Relaxed structures: MnRhCoGe

In MnRhCoGe, one Rh atom in 8 was replaced by Zn, Pd or Pt. All runs used one cell of 32 atoms, in which the atoms and the lattice relaxed.

Zn substituting for Rh in MnRhCoGe (F-43m), 1 in 8, spin-polarized, relaxed in PBEsol:
{"group": "F-43m", "cell": {"a": 11.691}, "sites": [["Co", "4c", 0.25, 0.25, 0.25], ["Co", "4d", 0.25, 0.25, 0.75], ["Co", "24f", 0, 0, 0.2497], ["Ge", "16e", 0.1252, 0.1252, 0.3748], ["Ge", "16e", 0.1261, 0.1261, 0.8739], ["Mn", "16e", 0.1228, 0.1228, 0.1228], ["Mn", "16e", 0.1247, 0.1247, 0.6247], ["Rh", "4b", 0, 0, 0.5], ["Rh", "24g", 0.0005, 0.25, 0.25], ["Zn", "4a", 0, 0, 0]]}

Zn substituting for Rh in MnRhCoGe (F-43m), 1 in 8, spin-polarized, relaxed in r2SCAN:
{"group": "F-43m", "cell": {"a": 11.835}, "sites": [["Co", "4c", 0.25, 0.25, 0.25], ["Co", "4d", 0.25, 0.25, 0.75], ["Co", "24f", 0, 0, 0.2476], ["Ge", "16e", 0.1248, 0.1248, 0.3752], ["Ge", "16e", 0.1285, 0.1285, 0.8715], ["Mn", "16e", 0.1243, 0.1243, 0.6243], ["Mn", "16e", 0.1255, 0.1255, 0.1255], ["Rh", "4b", 0, 0, 0.5], ["Rh", "24g", 0.0005, 0.25, 0.25], ["Zn", "4a", 0, 0, 0]]}

Pd substituting for Rh in MnRhCoGe (F-43m), 1 in 8, spin-polarized, relaxed in PBEsol:
{"group": "F-43m", "cell": {"a": 11.717}, "sites": [["Co", "4c", 0.25, 0.25, 0.25], ["Co", "4d", 0.25, 0.25, 0.75], ["Co", "24f", 0, 0, 0.2497], ["Ge", "16e", 0.1248, 0.1248, 0.3752], ["Ge", "16e", 0.1265, 0.1265, 0.8735], ["Mn", "16e", 0.1248, 0.1248, 0.6248], ["Mn", "16e", 0.1258, 0.1258, 0.1258], ["Pd", "4a", 0, 0, 0], ["Rh", "4b", 0, 0, 0.5], ["Rh", "24g", 0, 0.25, 0.25]]}

Pd substituting for Rh in MnRhCoGe (F-43m), 1 in 8, spin-polarized, relaxed in r2SCAN:
{"group": "F-43m", "cell": {"a": 11.812}, "sites": [["Co", "4c", 0.25, 0.25, 0.25], ["Co", "4d", 0.25, 0.25, 0.75], ["Co", "24f", 0, 0, 0.2496], ["Ge", "16e", 0.1248, 0.1248, 0.3752], ["Ge", "16e", 0.1268, 0.1268, 0.8732], ["Mn", "16e", 0.1247, 0.1247, 0.6247], ["Mn", "16e", 0.1258, 0.1258, 0.1258], ["Pd", "4a", 0, 0, 0], ["Rh", "4b", 0, 0, 0.5], ["Rh", "24g", 0, 0.25, 0.75]]}

Pt substituting for Rh in MnRhCoGe (F-43m), 1 in 8, spin-polarized, relaxed in PBEsol:
{"group": "F-43m", "cell": {"a": 11.725}, "sites": [["Co", "4c", 0.25, 0.25, 0.25], ["Co", "4d", 0.25, 0.25, 0.75], ["Co", "24f", 0, 0, 0.2495], ["Ge", "16e", 0.1249, 0.1249, 0.3751], ["Ge", "16e", 0.1273, 0.1273, 0.8727], ["Mn", "16e", 0.1247, 0.1247, 0.6247], ["Mn", "16e", 0.126, 0.126, 0.126], ["Pt", "4a", 0, 0, 0], ["Rh", "4b", 0, 0, 0.5], ["Rh", "24g", 0.0001, 0.25, 0.75]]}

Pt substituting for Rh in MnRhCoGe (F-43m), 1 in 8, spin-polarized, relaxed in r2SCAN:
{"group": "F-43m", "cell": {"a": 11.818}, "sites": [["Co", "4c", 0.25, 0.25, 0.25], ["Co", "4d", 0.25, 0.25, 0.75], ["Co", "24f", 0, 0, 0.2495], ["Ge", "16e", 0.1249, 0.1249, 0.3751], ["Ge", "16e", 0.1273, 0.1273, 0.8727], ["Mn", "16e", 0.1246, 0.1246, 0.6246], ["Mn", "16e", 0.126, 0.126, 0.126], ["Pt", "4a", 0, 0, 0], ["Rh", "4b", 0, 0, 0.5], ["Rh", "24g", 0.0002, 0.25, 0.75]]}
